Relaxed point defects in MgAl2O4 (Fd-3m)

Each is one defect in a periodic cell, named by the atoms that it adds and removes. Nearby atoms may have rearranged, and its site needn't be the most stable one. Unless it was free, the lattice is the bulk crystal's, which may come from another functional.

One Al vacancy (Al23Mg12O48, charge +1, atomic moments summing to 3.4 μB), loosely relaxed in r2SCAN:
83
Lattice="-8.0846 -4.0423 4.0423 -4.0423 4.0423 8.0846 -4.0423 8.0846 -4.0423" pbc="T T T"
Al -4.01 6.103 -1.976
O -5.926 6.172 -1.912
O -9.983 3.951 -0.119
O -4.153 6.178 -0.08
O -5.961 7.973 -0.101
Al -2.02 2.022 -0.001
Al -8.066 4.042 -0.018
Al -6.061 6.062 -0.002
O -3.927 1.913 0.1
O -6.162 4.152 0.099
O -7.971 5.947 0.077
Mg -7.051 1.01 1.012
Mg -11.138 5.043 0.986
Mg -7.053 9.121 1.016
O -3.928 0.108 1.904
O -10.185 1.945 1.939
O -2.135 1.908 1.906
O -7.966 4.133 1.899
O -6.197 5.953 1.908
Al -2.026 0.004 2.021
Al -4.04 2.02 2.019
Al -6.054 4.038 2.018
Al -8.113 6.022 1.973
O -8.269 7.895 1.978
O -8.172 -0.105 2.131
Al -10.065 0.033 2.058
O -5.945 2.133 2.134
O -4.153 3.933 2.136
O -12.242 3.951 2.141
O -10.023 6.138 2.101
Mg -5.054 -1.012 3.008
Mg -5.058 7.047 3.011
Mg -9.07 3.04 3.054
O -8.2 -1.906 3.924
O -4.154 2.128 3.939
O -5.957 3.935 3.934
O -8.271 6.003 3.852
O -10.145 7.895 3.855
O -9.992 -0.105 3.951
Al -8.082 -0.001 4.041
Al -6.061 2.019 4.041
Al -4.042 4.042 4.043
Al -10.149 6.022 4.011
O -6.172 0.104 4.13
Al -12.142 4.042 4.058
O -7.966 1.904 4.158
O -10.225 4.133 4.158
O -12.047 5.947 4.153
O -6.02 8.272 4.227
O -7.895 10.164 4.229
Mg -11.111 1.01 5.073
Mg -7.045 5.056 5.079
Mg -11.107 9.12 5.07
O -10.215 5.953 5.927
Al -6.1 -0.035 6.023
O -7.993 0.104 5.951
O -6.168 1.88 5.955
O -3.934 4.148 5.958
O -12.025 4.152 5.961
Al -8.083 2.019 6.062
Al -10.105 4.037 6.069
Al -12.125 6.062 6.062
O -7.897 8.272 6.104
O -9.99 2.133 6.178
O -8.189 3.935 6.166
O -14.035 6.172 6.197
O -5.955 6.203 6.169
O -12.225 7.973 6.163
Mg -5.078 3.027 7.045
Mg -9.114 -1.011 7.069
Mg -9.112 7.047 7.065
O -8.184 2.128 7.97
O -9.988 3.933 7.971
O -12.203 6.178 7.971
Al -10.104 2.02 8.083
Al -8.081 4.042 8.081
Al -14.1 6.103 8.113
O -10.22 0.108 8.196
O -12.024 1.913 8.196
O -6.166 4.148 8.19
O -10.218 1.908 9.988
Al -10.102 0.004 10.097
Al -12.125 2.022 10.104

One Al vacancy (Al23Mg12O48, charge +3), loosely relaxed in r2SCAN:
83
Lattice="-8.0846 -4.0423 4.0423 -4.0423 4.0423 8.0846 -4.0423 8.0846 -4.0423" pbc="T T T"
Al -4.005 6.118 -1.984
O -5.94 6.197 -1.894
O -9.949 3.993 -0.15
O -4.179 6.217 -0.069
O -5.992 8.009 -0.062
Al -2.046 2.023 -0.016
Al -8.054 4.069 -0.034
Al -6.077 6.095 0.026
O -3.943 1.894 0.093
O -6.164 4.191 0.101
O -7.994 6.009 0.167
Mg -7.073 1.013 0.988
Mg -11.167 5.019 0.956
Mg -7.106 9.123 1.108
O -3.937 0.097 1.895
O -2.154 1.908 1.893
O -10.172 1.962 1.95
O -7.949 4.086 1.866
O -6.234 5.989 1.937
Al -10.118 0.038 2.002
Al -2.043 0.017 2.029
Al -4.055 2.005 2.011
Al -6.05 4.024 2.012
O -8.197 -0.112 2.104
O -5.948 2.115 2.117
O -4.159 3.919 2.128
Al -8.126 5.946 2.061
O -10.042 6.142 2.08
O -12.274 3.995 2.176
O -8.477 7.969 2.586
Mg -5.056 -1.036 2.99
Mg -5.055 7.07 3.027
Mg -9.059 3.048 3.065
O -9.578 7.96 3.665
O -8.225 -1.896 3.899
O -10.023 -0.112 3.924
O -4.161 2.089 3.95
O -5.942 3.895 3.921
O -8.265 5.741 3.861
Al -8.126 0.004 3.998
Al -6.073 1.999 4.012
Al -4.04 4.023 4.029
Al -10.065 5.954 4.002
O -6.187 0.082 4.102
Al -12.158 4.07 4.07
O -11.958 6.009 4.13
O -7.973 1.883 4.151
O -10.255 4.09 4.175
O -5.995 8.301 4.197
O -7.878 10.281 4.248
Mg -11.01 9.118 5.014
Mg -11.136 1.013 5.05
Mg -7.027 4.991 5.097
Al -6.213 -0.071 5.914
O -8.025 0.083 5.935
O -6.193 1.85 5.933
O -3.938 4.144 5.942
O -10.188 5.988 5.895
O -12.022 4.19 5.958
Al -12.098 6.093 6.048
Al -8.113 2 6.051
Al -10.11 4.026 6.074
O -12.186 8.009 6.133
O -7.926 8.303 6.121
O -10.007 2.116 6.176
O -8.202 3.895 6.183
O -14.017 6.195 6.185
O -5.971 6.201 6.151
Mg -5.085 3.007 7.039
Mg -9.135 -1.036 7.068
Mg -9.096 7.072 7.067
O -12.194 6.215 7.944
O -8.174 2.088 7.964
O -9.996 3.917 7.966
Al -10.113 2.004 8.07
Al -8.095 4.022 8.084
Al -14.108 6.115 8.118
O -10.229 0.097 8.188
O -12.031 1.894 8.181
O -6.182 4.144 8.186
O -10.231 1.907 9.971
Al -10.095 0.016 10.082
Al -12.139 2.023 10.078

One Al vacancy (Al23Mg12O48, atomic moments summing to 2.6 μB), loosely relaxed in r2SCAN:
83
Lattice="-8.0846 -4.0423 4.0423 -4.0423 4.0423 8.0846 -4.0423 8.0846 -4.0423" pbc="T T T"
Al -4.017 6.095 -2.031
O -5.939 6.177 -1.91
O -9.967 3.958 -0.127
O -4.16 6.177 -0.097
O -5.965 7.977 -0.098
Al -2.018 2.019 -0.001
Al -8.071 4.042 -0.013
Al -6.062 6.062 -0.002
O -3.93 1.911 0.105
O -6.158 4.148 0.095
O -7.964 5.949 0.094
Mg -7.07 1.014 1.01
Mg -11.136 5.02 0.988
Mg -7.064 9.116 1.026
O -3.931 0.107 1.91
O -2.135 1.911 1.91
O -10.18 1.951 1.943
O -7.957 4.125 1.884
O -6.183 5.948 1.907
Al -10.074 0.033 2.049
Al -2.022 0.002 2.023
Al -4.041 2.021 2.02
Al -6.058 4.039 2.016
Al -8.105 6.03 2.027
O -8.278 7.903 1.954
O -8.17 -0.111 2.14
O -5.946 2.13 2.128
O -4.149 3.934 2.129
O -10.027 6.133 2.096
O -12.25 3.958 2.156
Mg -5.052 -1.015 3.028
Mg -5.068 7.051 3.023
Mg -9.071 3.063 3.052
O -10.169 7.903 3.846
O -8.196 -1.915 3.927
O -4.15 2.129 3.935
O -5.949 3.933 3.934
O -8.25 5.99 3.873
O -9.983 -0.111 3.954
Al -8.083 -0.001 4.04
Al -6.062 2.022 4.04
Al -4.04 4.041 4.04
Al -10.096 6.031 4.018
O -6.183 0.11 4.128
Al -12.137 4.042 4.053
O -7.968 1.913 4.155
O -10.239 4.126 4.166
O -12.03 5.949 4.159
O -5.997 8.265 4.236
O -7.915 10.18 4.209
Mg -11.114 1.014 5.053
Mg -7.061 5.062 5.063
Mg -11.097 9.116 5.059
O -7.996 0.11 5.94
O -3.933 4.151 5.949
O -10.216 5.949 5.94
Al -6.091 -0.034 6.033
O -6.173 1.89 5.95
O -12.029 4.148 5.966
Al -8.083 2.022 6.061
Al -10.107 4.039 6.064
Al -12.125 6.062 6.062
O -7.888 8.265 6.128
O -9.995 2.13 6.177
O -8.19 3.933 6.175
O -14.033 6.177 6.184
O -5.951 6.193 6.173
O -12.221 7.977 6.159
Mg -9.096 -1.015 7.071
Mg -5.062 3.022 7.061
Mg -9.101 7.051 7.056
O -8.189 2.129 7.973
O -9.995 3.934 7.974
O -12.221 6.177 7.964
Al -10.103 2.021 8.083
Al -8.084 4.041 8.083
Al -14.155 6.095 8.106
O -10.214 0.107 8.192
O -12.018 1.911 8.193
O -6.175 4.151 8.19
O -10.213 1.911 9.988
Al -10.1 0.002 10.101
Al -12.125 2.019 10.106

One Al vacancy (Al23Mg12O48, charge +2, atomic moments summing to 0.9 μB), relaxed in r2SCAN:
83
Lattice="-8.0846 -4.0423 4.0423 -4.0423 4.0423 8.0846 -4.0423 8.0846 -4.0423" pbc="T T T"
Al -4.01 6.107 -1.967
O -5.935 6.19 -1.895
O -9.96 3.965 -0.133
O -4.17 6.206 -0.064
O -5.99 8.002 -0.069
Al -2.039 2.019 -0.011
Al -8.056 4.059 -0.04
Al -6.075 6.093 0.017
O -3.943 1.904 0.095
O -6.167 4.188 0.116
O -7.993 6.004 0.144
Mg -7.063 1.006 0.999
Mg -11.167 5.023 0.958
Mg -7.082 9.146 1.064
O -3.936 0.099 1.894
O -2.152 1.902 1.897
O -10.184 1.955 1.938
O -7.972 4.11 1.888
O -6.257 6.003 1.943
Al -10.101 0.034 2.04
Al -2.04 0.011 2.016
Al -4.052 2.009 2.01
Al -6.056 4.028 2.025
Al -8.144 5.952 2.006
O -8.199 -0.104 2.111
O -5.953 2.123 2.121
O -4.165 3.928 2.13
O -10.039 6.136 2.081
O -12.255 3.964 2.166
O -8.47 7.953 2.613
Mg -5.059 -1.029 2.978
Mg -5.03 7.056 3
Mg -9.064 3.014 3.056
O -9.616 7.947 3.679
O -8.214 -1.902 3.907
O -10.009 -0.104 3.929
O -4.164 2.1 3.945
O -5.955 3.911 3.928
O -8.266 5.769 3.867
Al -8.119 -0.006 4.006
Al -6.07 2.012 4.019
Al -4.047 4.031 4.037
Al -10.124 5.978 3.993
O -6.173 0.081 4.114
Al -12.161 4.06 4.063
O -10.22 4.125 4.15
O -11.985 6.004 4.132
O -7.97 1.881 4.152
O -6.013 8.281 4.204
O -7.894 10.216 4.233
Mg -11.044 9.135 5.033
Mg -11.124 1.005 5.06
Mg -6.99 4.98 5.133
Al -6.204 -0.057 5.926
O -8.014 0.081 5.945
O -6.188 1.856 5.934
O -3.947 4.144 5.949
O -10.187 5.998 5.882
O -12.003 4.187 5.951
Al -8.106 2.012 6.053
Al -10.093 4.034 6.069
Al -12.107 6.091 6.051
O -12.193 8.001 6.135
O -7.92 8.286 6.08
O -10.003 2.125 6.168
O -8.193 3.91 6.17
O -14.024 6.189 6.194
O -5.965 6.209 6.161
Mg -5.097 3.02 7.026
Mg -9.146 -1.027 7.062
Mg -9.104 7.072 7.076
O -8.175 2.097 7.96
O -9.993 3.926 7.96
O -12.195 6.199 7.952
Al -10.109 2.008 8.071
Al -8.085 4.03 8.078
Al -14.093 6.122 8.118
O -10.229 0.098 8.189
O -12.027 1.902 8.18
O -6.174 4.144 8.178
O -10.227 1.903 9.97
Al -10.108 0.014 10.082
Al -12.136 2.021 10.084

One interstitial Al atom (Al25Mg12O48, charge +1), loosely relaxed in r2SCAN:
85
Lattice="-8.0846 -4.0423 4.0423 -4.0423 4.0423 8.0846 -4.0423 8.0846 -4.0423" pbc="T T T"
Al -4.026 6.063 -2.06
O -5.948 6.175 -1.957
O -4.091 6.126 -0.175
O -5.739 7.938 -0.186
O -9.983 3.915 -0.115
Al -6.046 6.065 -0.076
Al -2.033 2.023 -0.023
Al -8.074 4.012 -0.012
O -3.949 1.942 0.058
O -6.141 4.18 0.119
O -7.981 5.849 0.085
Mg -7.065 1.008 1.006
Mg -11.097 5.066 0.957
Mg -6.178 8.372 1.679
O -3.97 0.125 1.789
O -10.186 1.871 1.862
O -2.179 1.919 1.889
Al -4.088 2.055 1.948
O -7.967 4.175 1.92
O -6.193 6.127 1.875
Al -2.019 0.014 1.995
O -12.175 3.918 2.048
Al -6.073 4.09 1.999
Al -8.139 6.047 1.986
O -8.184 -0.118 2.116
O -6.007 2.187 2.114
O -4.182 3.98 2.133
O -10.022 6.202 2.118
O -8.287 8.074 2.2
Mg -4.997 -1.086 2.952
Mg -9.126 3.039 2.982
Mg -4.93 6.924 3.159
O -8.194 -1.891 3.93
O -10.005 -0.118 3.901
O -4.335 2.269 3.93
Al -12.029 4.014 3.94
O -6.024 4.05 3.901
O -8.224 6.203 3.899
Al -8.127 0.004 4.031
Al -6.24 2.182 4.01
Al -10.113 6.065 4.044
O -10.052 7.976 3.966
O -6.17 8.182 4.005
O -8.055 1.922 4.14
Al -4.049 4.066 4.069
O -11.983 5.937 4.14
Al -8.133 8.103 4.068
O -7.972 9.987 4.145
O -6.161 0.177 4.177
O -10.197 4.143 4.158
Al -4.16 0.632 4.486
Mg -11.107 0.986 5.029
Mg -7.137 5.104 5.069
Mg -11.154 9.12 5.052
O -8.049 0.107 5.95
O -6.253 1.939 5.943
O -7.952 8.172 5.915
O -12.116 4.134 5.951
O -3.938 4.139 5.976
O -10.219 5.929 5.956
Al -6.212 0.012 6.149
Al -8.152 2.029 6.062
Al -10.132 4.029 6.072
Al -12.092 6.1 6.052
O -5.942 6.182 6.14
Al -14.155 8.044 6.051
O -10.045 2.13 6.178
O -8.229 3.933 6.152
O -13.997 6.172 6.181
O -12.222 7.968 6.162
Mg -9.111 7.101 7.048
Mg -9.14 -1.074 7.101
Mg -5.06 3.009 7.063
O -8.216 2.13 7.954
O -10.03 3.916 7.957
Al -8.094 4.055 8.031
O -12.209 6.173 7.97
Al -10.088 1.994 8.102
Al -14.138 6.084 8.074
O -10.222 0.085 8.195
O -6.173 4.17 8.156
O -11.961 1.863 8.264
O -10.204 1.872 10.008
Al -12.107 1.997 10.14
Al -14.134 4.03 10.083

One interstitial Al atom (Al25Mg12O48, charge +2, atomic moments summing to 0.6 μB), loosely relaxed in r2SCAN:
85
Lattice="-8.0846 -4.0423 4.0423 -4.0423 4.0423 8.0846 -4.0423 8.0846 -4.0423" pbc="T T T"
Al -4.056 6.086 -2.034
O -5.976 6.216 -1.911
Al -2.048 2.021 -0.055
O -9.985 3.958 -0.083
O -4.193 6.231 -0.121
O -3.958 1.92 0.042
Al -8.074 4.034 0.009
Al -6.076 6.035 -0.033
O -6.067 8.072 -0.032
O -6.142 4.174 0.134
O -7.968 5.901 0.115
Mg -7.071 1.005 1.012
Mg -11.14 5.08 0.993
O -3.96 0.123 1.829
Al -2.043 0.018 1.91
O -10.227 1.906 1.896
O -2.175 1.907 1.863
Al -4.078 2.065 1.906
O -7.949 4.174 1.941
O -6.167 6.103 1.916
Al -6.056 4.054 2.028
Al -8.116 6.034 2.007
O -8.115 8.074 2.019
Mg -6.118 8.377 1.964
O -8.217 -0.127 2.092
O -5.968 2.153 2.116
O -12.283 3.973 2.133
O -4.161 3.954 2.128
O -9.994 6.216 2.108
Mg -5.106 -1.082 2.976
Mg -9.124 3.051 3.011
Mg -4.888 6.878 3.196
O -8.228 -1.91 3.915
O -10.039 -0.112 3.892
O -4.177 2.14 3.908
O -5.957 3.954 3.923
O -8.205 6.231 3.889
O -9.993 8.015 3.885
Al -8.152 0.001 4.015
Al -6.178 2.066 4.005
Al -12.106 4.081 4.003
Al -10.117 6.087 4.028
O -6.161 8.197 4.017
O -6.255 0.122 4.125
O -8.042 1.919 4.127
Al -4.011 3.999 4.073
O -10.244 4.164 4.15
Al -8.123 8.125 4.06
O -12.013 5.967 4.151
O -7.976 10.01 4.154
Al -3.799 0.495 4.288
Mg -11.138 1.018 5.014
Mg -7.113 5.06 5.031
Mg -11.132 9.123 5.029
O -8.042 0.107 5.935
O -6.222 1.907 5.909
O -10.23 5.947 5.941
O -7.976 8.207 5.923
Al -6.175 0.017 6.041
Al -8.14 2.02 6.037
O -3.928 4.109 5.972
O -12.15 4.154 5.964
Al -6.066 8.078 6.043
O -8.234 3.93 6.13
Al -10.125 4.035 6.061
Al -12.092 6.141 6.071
O -5.961 6.178 6.116
Al -14.152 8.062 6.058
O -10.052 2.135 6.165
O -14.005 6.2 6.205
O -12.209 8 6.184
Mg -5.068 2.993 7.03
Mg -9.114 7.093 7.044
Mg -9.138 -1.05 7.06
O -8.21 2.132 7.941
O -10.034 3.914 7.952
Al -8.111 4.044 8.017
O -12.219 6.194 7.991
Al -10.082 1.975 8.089
O -6.191 4.151 8.126
Al -14.14 6.141 8.119
O -10.196 0.067 8.199
O -11.944 1.804 8.266
O -10.217 1.86 9.994
Al -12.121 1.976 10.128

One interstitial Mg atom (Al24Mg13O48), loosely relaxed in r2SCAN:
85
Lattice="-8.0846 -4.0423 4.0423 -4.0423 4.0423 8.0846 -4.0423 8.0846 -4.0423" pbc="T T T"
Al -4.041 6.057 -2.05
O -5.935 6.172 -1.952
O -5.889 7.948 -0.187
O -9.958 3.945 -0.086
O -4.122 6.164 -0.138
Al -2.025 2.031 -0.005
Al -8.043 4.061 0.01
O -6.13 4.2 0.046
Al -6.035 6.074 -0.044
O -3.921 1.909 0.124
O -7.958 5.986 0.104
Mg -11.13 5.021 0.959
Mg -6.671 9.132 1
Mg -7.051 1.008 1.095
O -3.92 0.1 1.918
O -10.24 1.939 1.897
O -2.121 1.882 1.903
Al -5.961 4.133 1.93
O -7.889 4.174 1.898
O -6.081 5.96 1.851
Al -2.003 -0.016 1.981
Al -4.026 2.012 2.031
O -5.914 2.297 2.011
Al -8.021 6.085 2.018
O -8.278 -0.123 2.071
O -12.214 3.918 2.103
O -4.051 3.925 2.156
O -7.74 7.977 2.161
Al -10.583 7.47 2.28
O -9.982 5.75 2.37
Mg -9.209 3.188 2.936
Mg -5.105 -1.006 3.017
Mg -5.073 7.075 3.066
O -6.307 0.441 3.584
Al -6.393 2.255 3.811
O -5.931 4.021 3.841
O -8.188 -1.879 3.925
O -10.021 -0.115 3.906
Al -8.108 0.052 3.958
O -4.057 2.072 3.99
Al -12.093 4.022 4.033
O -8.119 6.158 3.963
O -10.004 7.827 4.007
Al -8.025 8.076 4.013
O -8.182 2.005 4.105
Al -4.028 4.034 4.065
O -7.995 9.986 4.109
Al -9.99 5.924 4.214
O -12.028 5.963 4.166
O -6.131 8.222 4.199
O -10.235 4.083 4.295
Mg -11.071 1.037 5.047
Mg -11.095 9.079 5.05
Mg -5.072 0.735 5.128
Mg -7.047 5.001 5.095
O -6.262 2.206 5.731
O -7.978 8.193 5.927
O -8.167 0.13 5.951
Al -8.117 2.067 6.046
O -12.074 4.183 5.981
O -3.932 4.155 5.975
O -10.211 5.921 6.041
Al -12.09 6.097 6.119
Al -14.131 8.115 6.108
Al -6.085 8.083 6.057
O -10.029 2.139 6.244
Al -10.158 4.008 6.164
O -8.254 3.966 6.212
O -5.968 6.147 6.185
O -13.969 6.249 6.237
O -12.203 8.002 6.196
Mg -9.221 -1.029 7.113
Mg -5.09 3.049 7.052
Mg -9.055 7.076 7.086
O -8.167 2.125 7.967
O -10.004 3.913 8.045
O -12.193 6.193 8.021
Al -10.107 2.009 8.119
Al -8.087 4.046 8.103
Al -14.115 6.07 8.11
O -12.02 1.899 8.206
O -6.17 4.157 8.186
O -10.212 0.108 8.256
O -10.228 1.904 10.011
Al -12.151 2.027 10.095

One interstitial Mg atom (Al24Mg13O48, charge -2), loosely relaxed in r2SCAN:
85
Lattice="-8.0846 -4.0423 4.0423 -4.0423 4.0423 8.0846 -4.0423 8.0846 -4.0423" pbc="T T T"
Al -3.992 6.132 -2.009
O -5.908 6.172 -1.996
Al -6.016 8.077 -2.048
O -4.149 6.126 -0.152
O -6.009 7.887 -0.151
O -9.95 4.038 -0.089
Al -8.001 4.008 -0.067
O -6.049 4.098 -0.097
Al -6.021 5.98 -0.144
Al -2 2.012 -0.028
O -7.891 5.875 0.02
O -3.899 1.894 0.085
Mg -7.074 1.05 1.006
Mg -7.038 9.095 0.953
Mg -11.022 5.251 1.156
O -5.969 5.842 1.712
O -7.639 3.963 1.764
Al -5.856 3.984 1.83
O -3.887 0.097 1.929
O -2.066 1.908 1.907
Al -7.79 5.854 1.916
O -8.109 7.854 1.941
Al -10.098 0.056 2.009
O -10.194 2.001 2.025
Al -3.954 1.999 2.013
O -5.828 2.12 2.026
O -8.214 -0.098 2.086
O -4.02 3.893 2.095
O -12.219 3.99 2.204
O -9.486 5.23 2.309
Mg -9.172 3.399 2.943
Mg -5.051 -0.985 3.101
Mg -9.51 6.898 3.083
Mg -5.323 6.883 3.209
O -9.665 8.802 3.569
O -7.574 6.378 3.74
O -5.887 4.008 3.805
O -8.199 -1.868 3.917
O -10.046 -0.107 3.866
Al -8.182 0.116 3.929
O -4.147 2.136 3.914
Al -6.143 2.174 3.869
O -6.288 0.298 3.98
O -8.087 2.112 3.984
Al -3.999 4.017 4.047
Al -7.87 8.32 3.98
Al -12.261 3.921 4.16
O -6.06 8.385 4.201
O -7.827 10.207 4.238
O -12.305 5.77 4.422
O -10.411 3.997 4.469
Al -10.498 5.788 4.713
Mg -11.074 1.033 5.026
Mg -7.062 5.023 5.031
Mg -11.018 8.981 4.972
O -6.333 2.192 5.717
O -8.242 0.404 5.77
Al -6.369 0.365 5.844
Al -8.233 2.209 5.932
O -7.929 8.255 5.882
O -3.958 4.117 5.975
O -12.27 3.982 6.142
O -5.956 6.174 6.146
O -12.244 7.888 6.148
Al -14.169 8.069 6.12
O -8.325 4.025 6.203
O -10.091 2.113 6.287
Al -10.37 3.883 6.342
Al -12.396 5.897 6.283
O -14.182 6.184 6.287
O -10.526 5.69 6.48
Mg -9.046 6.966 6.868
Mg -8.872 -1.017 7.038
Mg -5.112 2.874 7.098
O -8.167 2.117 7.953
Al -8.081 4.018 8.114
O -12.329 6.204 8.085
O -10.165 0.052 8.23
O -12.002 1.864 8.239
Al -10.057 1.935 8.176
O -9.997 3.812 8.156
O -6.16 4.143 8.171
Al -14.13 6.244 8.249
O -10.203 1.877 10.054
Al -12.13 1.995 10.125

One interstitial Mg atom (Al24Mg13O48, charge -1, atomic moments summing to 0.5 μB), relaxed in r2SCAN:
85
Lattice="-8.0846 -4.0423 4.0423 -4.0423 4.0423 8.0846 -4.0423 8.0846 -4.0423" pbc="T T T"
Al -6.042 8.069 -2.05
Al -4.048 6.064 -2.043
O -5.945 6.165 -1.957
O -5.903 7.941 -0.17
O -9.973 3.965 -0.072
O -4.129 6.161 -0.124
Al -2.022 2.031 -0.016
Al -8.034 4.062 0.011
O -6.103 4.201 0.031
Al -6.038 6.071 -0.047
O -3.912 1.901 0.123
O -7.941 5.974 0.106
Mg -11.153 5.087 1.011
Mg -6.71 9.152 0.989
Mg -7.05 1.025 1.115
O -3.921 0.091 1.931
O -2.135 1.882 1.908
O -10.248 1.957 1.9
O -7.807 4.132 1.874
Al -5.929 4.128 1.915
O -6.071 5.961 1.854
Al -4.013 2.006 2.034
O -5.874 2.294 1.996
Al -8.003 6.055 2.035
O -8.29 -0.113 2.052
O -12.219 3.904 2.122
O -4.027 3.928 2.151
Al -10.725 7.273 2.194
O -7.774 7.969 2.158
O -9.787 5.574 2.408
Mg -9.238 3.301 2.892
Mg -5.124 -1.011 3.053
Mg -5.085 7.062 3.096
O -6.328 0.466 3.575
Al -6.373 2.275 3.798
O -5.9 4.035 3.832
O -8.224 -1.891 3.857
O -10.04 -0.107 3.88
Al -8.126 0.086 3.949
O -10.015 7.793 3.943
O -8.171 2.099 4.043
O -4.09 2.062 3.996
O -8.08 6.176 4.007
Al -8.045 8.071 4.006
Al -12.108 4.02 4.074
Al -4 4.024 4.055
O -8.013 9.988 4.109
Al -9.983 5.912 4.218
O -6.147 8.237 4.193
O -10.258 4.069 4.342
O -12.067 5.91 4.276
Mg -11.087 9.051 5.019
Mg -11.042 1.052 5.052
Mg -7.037 4.981 5.093
Mg -5.158 0.696 5.186
O -6.261 2.231 5.727
O -8.216 0.299 5.855
O -7.99 8.209 5.925
Al -8.124 2.114 6.015
O -3.921 4.15 5.957
O -12.074 4.16 6.047
Al -6.095 8.092 6.045
O -10.208 5.927 6.058
Al -12.104 6.077 6.141
Al -14.125 8.112 6.108
Al -10.172 4.02 6.195
O -8.255 3.987 6.224
O -5.982 6.154 6.161
O -12.202 7.997 6.203
O -10.045 2.172 6.258
O -13.991 6.245 6.257
Mg -9.103 -1.048 7.047
Mg -5.083 3.064 7.047
Mg -9.035 7.07 7.084
O -8.161 2.133 7.97
O -12.2 6.198 8.029
Al -10.085 2.002 8.117
O -9.998 3.925 8.073
Al -8.086 4.04 8.118
Al -14.133 6.088 8.118
O -10.178 0.08 8.233
O -12.001 1.89 8.207
O -6.169 4.156 8.191
O -10.217 1.899 10.002
Al -12.153 2.03 10.083

One interstitial Mg atom (Al24Mg13O48, charge +1, atomic moments summing to 0.6 μB), loosely relaxed in r2SCAN:
85
Lattice="-8.0846 -4.0423 4.0423 -4.0423 4.0423 8.0846 -4.0423 8.0846 -4.0423" pbc="T T T"
Al -4.035 6.049 -2.05
O -5.929 6.173 -1.944
O -5.879 7.941 -0.195
O -9.97 3.95 -0.092
O -4.116 6.157 -0.14
Al -2.033 2.028 -0.006
Al -8.064 4.065 0.007
Al -6.027 6.063 -0.038
O -3.939 1.911 0.118
O -6.151 4.18 0.064
O -7.973 6.001 0.12
Mg -7.075 1.006 1.022
Mg -11.129 5.023 0.971
Mg -6.638 9.104 1.003
O -3.928 0.094 1.905
O -10.232 1.924 1.886
O -2.132 1.878 1.9
Al -5.988 4.087 1.947
O -7.926 4.173 1.905
O -6.081 5.933 1.86
Al -2.003 -0.018 1.978
Al -4.033 1.992 2.028
Al -7.993 6.068 2.029
O -8.234 -0.109 2.097
O -5.948 2.204 2.07
O -12.206 3.915 2.093
O -4.087 3.89 2.156
O -9.992 6.002 2.235
O -7.765 7.942 2.154
Al -10.604 7.664 2.424
Mg -9.177 3.112 2.947
Mg -5.078 -1.016 2.981
Mg -5.053 7.071 3.042
O -8.178 -1.879 3.94
O -10.02 -0.119 3.911
O -6.264 0.289 3.85
Al -6.373 2.203 3.856
O -5.947 3.983 3.853
O -8.143 6.154 3.944
Al -8.13 0.026 3.972
O -4.057 2.058 4.003
Al -12.085 4.017 4.005
Al -8.007 8.071 4.031
O -8.151 1.954 4.113
Al -4.036 4.031 4.065
O -12.001 5.987 4.129
O -9.995 7.871 4.082
O -7.985 9.977 4.099
O -10.219 4.12 4.211
Al -10.003 5.948 4.174
O -6.118 8.209 4.184
Mg -11.102 1.008 5.05
Mg -7.044 5.018 5.085
Mg -11.12 9.12 5.085
Mg -4.999 0.836 5.222
O -6.269 2.209 5.777
O -8.147 0.116 5.948
O -12.066 4.187 5.937
O -7.96 8.186 5.928
Al -8.135 2.09 6.042
O -3.932 4.156 5.971
O -10.212 5.921 6.011
Al -10.154 4.019 6.122
Al -12.084 6.111 6.099
Al -14.137 8.117 6.095
Al -6.068 8.083 6.055
O -10.034 2.138 6.204
O -8.257 3.973 6.184
O -5.952 6.156 6.183
O -13.967 6.25 6.221
O -12.214 8.013 6.195
Mg -9.236 -1.039 7.104
Mg -5.081 3.077 7.079
Mg -9.068 7.08 7.069
O -8.179 2.123 7.951
O -10.011 3.91 8.01
O -12.203 6.201 7.998
Al -10.118 2.009 8.097
Al -8.098 4.053 8.085
Al -14.117 6.072 8.098
O -10.221 0.109 8.236
O -12.024 1.897 8.198
O -6.184 4.163 8.186
O -10.228 1.908 9.997
Al -12.14 2.027 10.096
